Relaxed structures: amorphous Hf48Sc36La16 oxide

A learned potential made each cell by melting and quenching, and DFT then relaxed it at 0 K.

A cell of the glass, with its volume free (Hf18La6O66Sc14), relaxed in r2SCAN+rVV10:
104
Lattice="10.9499 0 0 0 10.9499 0 0 0 10.9499" pbc="T T T"
Sc 0.413 8.181 0.077
O 2.684 10.619 0.121
O 7.265 6.36 0.224
O 4.226 8.297 0.379
Hf 6.327 4.59 0.498
Sc 4.576 1.115 0.8
O 2.753 3.737 0.906
O 8.358 3.784 0.863
O 0.388 1.124 0.971
O 6.144 2.417 1.091
La 3.254 6.181 1.053
O 8.371 0.681 1.164
Sc 5.922 9.023 1.156
O 0.134 4.109 1.399
Sc 8.533 7.594 1.468
O 1.555 7.699 1.657
O 10.133 8.853 1.726
Sc 1.471 2.621 1.958
Hf 10.032 10.8 1.996
O 5.314 5.094 2.17
O 3.126 1.328 2.32
O 5.447 10.542 2.337
La 2.748 9.725 2.381
Sc 9.484 4.151 2.474
O 9.098 6.164 2.719
O 7.148 8.318 2.675
O 4.414 7.953 3.134
La 7.262 1.302 3.283
O 0.68 10.867 3.272
O 9.751 2.378 3.572
La 0.145 7.262 3.639
O 9.034 10.63 3.747
Sc 5.374 4.02 3.825
O 5.205 2.083 3.937
O 2.026 5.735 3.881
O 1.466 2.631 3.98
O 7.523 3.807 3.985
La 7.379 6.541 4.327
Sc 5.471 9.487 4.285
Hf 3.298 1.614 4.39
O 3.723 10.534 4.41
O 1.989 8.411 4.455
Hf 3.49 6.943 4.614
O 10.498 4.791 4.723
Hf 10.89 0.972 4.837
O 5.172 5.714 4.946
O 3.495 3.665 5.038
O 6.612 0.015 5.333
Hf 9.069 3.462 5.392
O 9.396 7.711 5.354
Hf 1.473 4.399 5.466
O 6.767 8.393 5.613
Sc 8.525 9.783 5.586
O 1.779 0.631 5.708
O 9.054 1.395 5.822
O 4.211 8.47 5.83
Sc 2.511 9.674 5.911
O 10.567 10.145 5.919
O 8.209 5.25 6.137
O 0.593 2.759 6.366
O 3.924 1.334 6.545
O 3.008 5.979 6.457
Sc 4.447 4.472 6.661
O 6.073 3.109 6.779
Sc 5.765 1.036 6.908
Sc 9.772 6.379 6.852
O 0.628 5.608 7.091
Hf 5.56 7.805 7.235
O 1.384 8.459 7.166
O 8.911 3.255 7.425
Hf 2.075 1.717 7.492
O 5.83 5.792 7.568
O 3.037 3.572 7.781
O 8.705 10.19 7.758
Sc 9.228 1.362 7.939
Hf 7.264 4.356 7.87
Hf 10.775 9.573 7.872
O 5.391 9.936 7.994
O 0.201 0.68 8.124
Hf 2.075 6.797 8.18
O 3.942 7.717 8.444
O 9.968 7.78 8.369
O 7.148 8.086 8.412
O 2.511 10.805 8.496
O 8.821 5.486 8.688
O 7.294 1.067 8.909
Hf 7.041 10.013 9.19
O 1.471 2.47 9.494
Hf 8.43 7.153 9.637
Hf 3.689 9.442 9.635
O 6.899 3.639 9.681
O 1.877 5.435 9.727
O 9.615 2.153 9.84
O 1.934 8.182 9.76
Hf 3.234 3.636 9.9
O 4.19 1.946 10.017
O 10.781 9.921 10.042
Hf 1.082 0.554 10.124
La 10.643 4.288 10.071
O 4.667 5.014 10.388
O 5.5 10.412 10.555
Hf 7.84 2.069 10.731
O 7.778 8.914 10.803
O 9.961 6.783 10.935

A cell of the glass, with its volume free (Hf17La6O61Sc12), relaxed in r2SCAN+rVV10:
96
Lattice="10.8381 0 0 0 10.8381 0 0 0 10.8381" pbc="T T T"
O 1.859 5.749 0.058
O 5.265 3.973 0.221
Hf 0.154 6.762 0.329
O 6.892 6.517 0.753
O 2.185 10.799 0.754
O 8.132 2.979 1.041
Sc 3.336 4.596 0.999
O 6.135 9.04 0.963
Hf 6.001 2.506 1.44
O 3.474 8.608 1.402
Hf 5.06 7.333 1.532
O 0.49 8.53 1.549
O 6.762 0.639 1.582
Sc 1.975 1.882 1.566
Sc 8.822 0.903 1.7
O 4.227 1.557 1.666
O 10.826 1.051 1.921
O 10.12 6.354 2.096
La 8.208 5.083 2.325
O 2.503 3.617 2.531
O 4.14 5.831 2.483
Hf 2.018 9.648 2.457
O 8.816 9.654 2.487
Sc 6.852 9.634 2.862
O 6.1 3.382 3.201
Hf 9.987 8.18 3.169
O 5.626 8.103 3.309
O 2.025 0.806 3.389
O 8.858 1.587 3.548
O 8.105 7.256 3.512
O 0.574 9.575 3.99
Sc 1.825 4.523 4.138
O 3.248 9.414 4.064
Hf 10.804 1.067 4.154
O 1.59 6.521 4.189
La 4.208 0.83 4.27
O 0.321 3.087 4.339
O 6.356 0.041 4.368
La 3.995 7.054 4.512
O 8.787 4.753 4.606
Sc 5.653 4.001 5.045
O 9.983 7.564 5.148
O 9.335 10.531 5.134
Sc 7.816 1.154 5.258
O 3.656 4.67 5.259
O 6.167 5.883 5.384
Hf 8.072 6.534 5.383
Sc 1.998 9.574 5.755
Hf 10.085 3.947 5.967
O 9.635 1.968 6.104
O 6.937 2.894 6.082
O 1.083 4.78 6.09
Sc 0.932 6.831 6.125
O 1.202 0.79 6.151
O 4.352 2.239 6.244
O 2.781 7.713 6.364
Hf 9.499 9.159 6.44
O 3.69 10.436 6.493
O 7.734 8.194 6.589
O 9.38 5.764 6.939
O 0.524 8.727 6.943
O 7.06 0.493 7.223
Hf 3.285 4.707 7.24
Hf 2.978 1.198 7.543
La 5.38 8.768 7.483
Hf 5.94 2.193 7.738
Hf 10.717 1.389 7.759
O 2.324 3.125 7.972
O 9.615 10.479 8.008
O 10.413 3.382 8.102
O 5.041 4.004 8.145
O 4.395 6.358 8.103
O 1.863 5.761 8.282
O 1.463 0.615 8.768
O 4.531 1.07 8.769
Sc 8.816 6.04 8.817
O 6.939 7.046 8.998
Hf 7.975 0.253 9.089
O 7.587 4.546 9.136
O 3.854 8.897 9.176
O 6.562 9.647 9.289
Sc 1.116 4.151 9.436
Hf 2.885 7.162 9.431
O 7.08 2 9.471
Hf 5.75 5.386 9.514
O 9.701 1.446 9.689
O 1.139 8.041 9.861
Sc 8.805 3.223 9.993
O 9.381 7.535 10.125
O 10.108 4.989 10.236
La 0.265 10.105 10.337
Hf 7.523 8.306 10.541
O 4.31 6.359 10.66
O 8.677 10.07 10.717
O 2.08 3.135 10.807
La 4.454 10.512 10.811

A cell of the glass, with its volume free (Hf18La6O66Sc14), relaxed in r2SCAN+rVV10:
104
Lattice="11.0031 0 0 0 11.0031 0 0 0 11.0031" pbc="T T T"
Hf 1.347 5.828 0.063
Sc 2.32 9.883 0.087
O 0.622 1.832 0.246
La 8.282 6.246 0.199
O 0.231 10.022 0.291
O 6.518 9.612 0.669
O 3.206 0.808 0.847
O 8.959 1.513 0.79
Hf 5.16 0.078 1.065
O 9.216 4.178 1.096
O 4.99 6.719 1.087
O 8.964 8.764 1.114
O 10.472 6.31 1.19
O 1.869 7.561 1.335
O 3.956 9.38 1.33
Hf 2.152 2.542 1.46
O 6.629 4.424 1.545
Hf 10.929 8.303 1.458
Sc 10.684 0.567 1.616
O 5.991 1.801 1.614
O 1.127 4.387 1.651
Hf 7.808 2.817 1.955
Sc 7.284 8.786 2.442
Sc 3.613 7.563 2.454
O 7.789 6.794 2.58
O 0.527 9.847 2.745
O 0.864 1.656 2.785
Hf 10.465 5.102 2.771
O 3.492 3.043 2.894
Sc 5.918 5.849 2.853
O 5.641 7.919 3.349
O 9.28 0.431 3.364
O 9.404 3.392 3.398
O 3.912 5.722 3.396
O 10.332 7.553 3.435
O 6.193 10.954 3.524
Sc 4.944 1.815 3.675
O 7.046 2.455 3.968
O 3.536 0.42 4.137
O 1.086 5.472 4.105
O 3.074 8.499 4.125
Hf 1.987 10.131 4.2
O 8.014 9.088 4.309
Sc 10.05 9.601 4.272
Hf 2.844 4.358 4.408
Sc 10.764 1.989 4.452
O 6.799 5.286 4.615
Hf 7.826 0.6 4.768
O 9.537 5.474 4.758
Sc 8.047 6.989 4.752
O 0.431 0.245 4.973
Hf 8.156 3.892 5.147
La 5.114 9.258 5.115
O 4.175 2.755 5.344
O 1.364 3.004 5.259
Hf 0.136 6.88 5.282
O 0.659 8.805 5.314
O 9.067 2.135 5.698
O 9.274 10.503 5.989
Sc 2.569 1.469 6.174
O 2.406 10.442 6.217
O 3.289 4.973 6.252
O 9.519 7.716 6.259
O 6.744 10.702 6.336
O 6.935 7.62 6.454
O 6.522 2.449 6.871
Sc 0.222 10.522 6.923
O 8.166 4.667 7.034
Hf 8.125 9.184 7.059
Hf 4.686 3.532 7.171
O 0.669 6.258 7.193
O 4.269 8.537 7.183
O 0.859 1.326 7.341
O 4.146 0.644 7.609
La 0.583 3.639 7.644
La 3.2 6.648 7.867
O 2.904 2.878 7.961
O 5.257 5.25 7.987
O 1.282 8.894 7.967
Sc 7.081 6.253 8.061
Hf 3.055 9.868 8.064
Hf 6.132 0.576 8.172
O 9.781 9.574 8.329
Hf 7.836 3.148 8.395
Hf 10.658 7.672 8.39
O 7.018 9.766 8.686
O 9.743 2.85 8.785
O 8.755 7.141 8.882
O 5.296 2.678 9.033
O 7.682 1.273 9.179
O 2.293 0.114 9.501
Hf 3.533 1.698 9.637
O 7.457 4.551 9.699
O 6.221 6.945 9.789
O 3.427 8.724 9.767
O 0.399 4.555 9.87
O 3.032 5.892 10.03
O 5.087 0.29 10.065
O 0.339 7.419 10.206
La 8.613 10.376 10.315
La 5.102 4.742 10.589
Sc 10.233 3.087 10.716
Sc 5.129 8.241 10.76
O 3.198 3.26 10.853

A cell of the glass, with its volume free (Hf18La5O63Sc13), relaxed in r2SCAN+rVV10:
99
Lattice="10.7684 0 0 0 10.7684 0 0 0 10.7684" pbc="T T T"
O 4.645 4.392 0.116
O 10.169 10.334 0.102
O 2.658 2.439 0.244
O 0.12 2.313 0.346
O 2.463 10.596 0.585
O 5.198 1.623 0.664
O 9.358 6.908 0.731
O 1.326 7.938 0.769
O 3.939 6.923 0.881
Sc 9.284 1.314 0.988
Sc 8.976 8.774 1.099
Hf 3.264 8.808 1.21
O 8.113 3.043 1.265
O 2.095 5.25 1.273
O 5.071 9.71 1.324
O 10.439 4.735 1.356
O 6.187 5.98 1.394
O 7.387 0.26 1.59
Hf 3.433 1.246 1.829
Hf 1.228 3.42 1.756
Hf 0.363 6.589 1.978
Hf 6.577 2.117 2.087
Hf 4.215 5.045 2.057
La 7.97 5.217 2.49
O 3.245 3.273 2.573
O 7.725 8.338 2.605
O 10.353 8.594 2.684
O 9.777 0.723 2.842
O 1.68 1.33 2.87
O 5.76 3.825 2.946
Sc 6.368 9.7 2.943
O 2.53 9.387 2.976
Sc 0.604 10.317 3.209
O 4.971 1.165 3.285
O 9.748 6.228 3.48
O 0.683 3.729 3.648
O 4.23 6.322 3.618
O 1.443 6.496 3.701
O 7.354 2.069 4.013
Hf 9.094 8.091 4.292
O 5.371 8.794 4.536
O 7.516 6.568 4.604
Sc 8.88 0.922 4.702
O 7.794 9.907 4.73
Sc 1.762 2.267 4.795
Hf 5.463 2.688 4.786
La 2.613 8.046 4.919
Hf 0.287 5.292 4.977
Hf 5.571 6.75 4.988
O 10.619 9.655 5.05
O 10.744 1.424 5.575
O 3.655 2.643 5.615
O 5.662 4.615 5.583
O 2.354 0.416 5.833
O 9.403 4.332 5.782
O 10.01 7.101 5.794
O 1.169 3.66 6.137
Hf 6.283 9.789 6.205
O 5.805 1.154 6.28
O 1.501 6.139 6.408
O 4.114 6.9 6.388
O 8.385 1.675 6.56
O 6.596 7.754 6.785
Hf 0.763 10.527 6.816
La 7.598 5.196 6.915
Hf 10.126 2.864 7.025
La 3.285 4.635 7.016
O 1.801 8.677 7.036
O 4.473 9.741 7.069
Sc 3.802 0.921 7.222
Hf 0.251 7.332 7.549
O 7.6 9.96 7.754
Hf 7.022 1.914 8.055
Sc 3.934 8.097 8.095
O 10.516 1.107 8.213
O 5.784 3.453 8.245
O 9.098 6.858 8.192
O 8.525 3.506 8.272
O 3.065 2.611 8.388
O 10.556 9.233 8.355
O 2.025 0.218 8.575
Hf 7.447 7.974 8.638
O 0.432 3.602 8.672
O 3.8 6.063 8.948
O 5.334 0.896 8.952
Sc 9.138 10.541 9.069
O 0.725 6.302 9.203
O 7.123 5.973 9.284
Hf 1.36 2.033 9.438
O 5.551 8.13 9.424
O 7.866 1.165 9.811
Sc 4.525 2.726 9.802
O 2.861 8.457 9.76
La 9.562 4.984 9.932
Sc 1.24 9.608 9.978
O 7.846 9.211 10.207
Hf 5.446 6.192 10.315
Sc 2.339 6.448 10.315
Sc 6.216 10.638 10.529

A cell of the glass, with its volume free (Hf17La7O64Sc13), relaxed in r2SCAN+rVV10:
101
Lattice="11.0096 0 0 0 11.0096 0 0 0 11.0096" pbc="T T T"
Sc 2.286 4.115 0.025
O 0.129 3.783 0.05
Sc 1.11 1.078 0.254
O 8.561 9.823 0.305
O 1.332 5.878 0.519
La 5.432 6.468 0.617
O 6.902 1.026 0.697
O 5.614 9.157 0.734
O 9.077 5.256 0.798
O 10.256 7.526 0.938
O 2.659 8.212 0.872
O 0.236 10.384 0.957
O 2.904 0.322 1.083
O 6.125 4.13 1.324
O 2.721 3.08 1.63
O 8.562 2.798 1.769
La 9.106 0.438 1.942
La 4.958 1.625 1.932
O 0.155 1.848 1.864
Hf 10.26 3.753 1.906
Hf 1.833 6.942 2.165
O 7.136 7.183 2.198
Hf 9.073 6.721 2.3
Sc 6.372 9.053 2.645
O 0.098 5.887 2.811
O 3.547 6.167 2.818
Sc 7.138 3.961 3.027
La 1.629 10.563 3.026
O 4.822 10.531 3.173
O 8.911 4.919 3.345
O 8.059 9.755 3.342
Hf 2.152 3.222 3.535
O 1.325 8.277 3.551
O 6.471 2.267 3.671
O 0.122 3.547 3.775
O 4.098 3.508 3.971
O 10.415 10.893 4.019
O 1.986 1.501 4.366
O 9.106 7.258 4.387
O 6.171 5.31 4.501
O 5.714 8.218 4.457
Hf 4.128 5.472 4.634
Hf 10.555 5.357 4.745
O 1.952 4.897 4.841
Hf 9.25 9.535 5.048
Hf 4.711 9.863 5.054
O 2.675 9.939 5.329
Hf 7.211 6.897 5.372
La 10.725 1.822 5.522
Sc 1.608 8.081 5.517
O 6.018 0.185 5.715
O 9.566 3.95 5.676
La 5.368 2.43 5.766
O 3.364 7.021 5.775
O 10.817 8.829 6.057
O 7.717 8.666 6.285
O 0.51 6.328 6.389
O 8.849 11.001 6.398
O 3.993 4.352 6.52
O 8.3 6.06 6.815
Hf 2.023 4.996 7.019
O 5.813 6.703 7.114
O 4.73 9.568 7.12
O 1.118 3.259 7.152
O 0.544 0.433 7.263
O 3.639 1.16 7.304
Sc 8.541 4.118 7.343
Sc 6.883 10.213 7.284
O 6.633 3.617 7.389
Hf 2.275 10.584 7.373
Hf 4.138 7.751 7.641
O 2.069 8.533 7.553
O 9.653 2.349 7.671
Sc 10.811 7.889 7.916
Hf 9.62 0.393 8.304
Sc 5.161 4.754 8.313
O 3.322 5.967 8.305
Sc 7.468 7.081 8.475
O 7.635 0.409 8.84
O 10.138 9.566 8.778
Hf 0.097 3.117 8.964
O 1.022 5.075 9.011
O 6.79 8.902 8.955
O 9.344 7.028 9.14
Hf 3.774 1.509 9.224
O 9.404 4.324 9.225
O 2.474 10.772 9.391
O 4.956 3.086 9.512
O 6.543 5.646 9.628
O 4.036 8.117 9.628
O 0.643 7.649 9.743
O 2.053 2.449 9.833
O 10.54 1.319 9.906
Sc 2.459 6.886 10.034
O 4.958 0.178 10.089
Hf 10.49 5.876 10.389
Hf 6.824 10.331 10.466
La 7.4 3.331 10.618
Sc 10.385 9.083 10.747
O 3.73 5.407 10.752
Sc 3.654 9.746 10.903

A cell of the glass, with its volume free (Hf18La5O63Sc13), relaxed in r2SCAN+rVV10:
99
Lattice="10.8229 0 0 0 10.8229 0 0 0 10.8229" pbc="T T T"
La 0.69 1.135 0.083
O 3.035 1.376 0.128
O 9.129 4.491 0.09
O 5.156 8.922 0.314
Sc 0.552 5.457 0.377
O 6.662 2.885 0.543
O 6.456 5.684 0.536
O 10.689 9.788 0.782
O 5.487 0.555 0.873
O 8.98 1.979 1.031
O 4.273 3.521 0.952
Sc 9.186 8.457 0.956
O 0.562 3.331 1.146
O 3.935 7.128 1.193
O 7.809 10.105 1.28
Sc 6.035 7.455 1.442
O 2.264 5.212 1.602
O 2.761 9.787 1.571
Sc 7.162 1.264 1.933
Sc 3.485 0.839 2.049
Sc 5.898 4.071 2.048
Hf 9.515 3.721 2.064
O 10.505 5.498 2.299
O 8.009 7.434 2.39
O 1.32 0.883 2.485
Hf 0.946 9.656 2.495
Hf 1.63 3.703 2.845
O 1.455 7.678 2.797
O 5.173 5.784 3.033
Hf 3.156 6.521 2.96
O 5.776 2.259 3.149
O 7.814 4.001 3.071
O 9.948 8.797 3.052
O 6.117 8.686 3.354
Hf 8.066 9.411 3.519
O 8.102 0.578 3.63
O 2.988 2.432 3.59
O 10.679 3.061 3.71
Sc 10.534 6.88 3.757
O 4.103 10.788 3.77
O 2.152 5.175 4.189
La 6.993 6.345 4.431
O 3.514 7.844 4.529
O 1.316 10.049 4.466
Sc 1.45 1.225 4.697
Sc 4.715 1.653 4.735
Hf 4.939 9.332 4.829
O 9.271 5.887 5.015
La 8.606 2.377 5.101
O 8.286 8.658 5.31
O 0.733 7.112 5.525
O 5.943 0.061 5.645
O 10.561 1.1 5.742
Hf 1.939 8.635 5.68
O 3.015 1.28 6.066
O 7.175 4.829 6.17
Sc 2.076 5.485 6.232
O 5.9 7.883 6.186
O 3.661 9.516 6.537
O 5.551 2.522 6.564
O 1.706 3.57 6.718
O 3.978 4.796 6.671
Hf 9.043 5.334 6.886
O 8.229 0.941 7.05
O 9.615 3.441 6.954
O 1.037 9.79 7.144
Sc 7.851 8.672 7.248
Sc 3.527 2.814 7.31
O 2.623 7.206 7.307
Hf 6.27 0.8 7.494
Hf 10.21 0.472 7.57
Sc 5.786 4.603 7.592
Hf 4.524 7.796 7.663
O 0.109 5.54 7.753
O 8.425 6.899 8.084
Hf 2.711 10.651 8.101
Hf 0.443 3.472 8.204
O 9.436 9.553 8.203
O 1.321 1.438 8.324
O 6.432 9.668 8.324
O 4.349 1.03 8.504
O 5.361 6.333 8.708
La 0.343 7.866 8.675
O 7.628 4.381 8.835
O 4.641 3.555 8.998
O 3.899 9.106 8.999
O 9.872 1.956 9.143
O 6.859 1.217 9.5
O 1.467 4.28 9.707
O 1.694 9.871 9.701
Hf 8.212 2.783 10.056
Hf 7.971 6.078 10.05
O 1.865 7.072 10.34
Hf 4.856 2.08 10.417
La 3.681 5.275 10.372
Hf 6.59 9.979 10.437
O 7.511 8.074 10.545
O 9.876 6.917 10.567
Hf 3.092 8.673 10.813
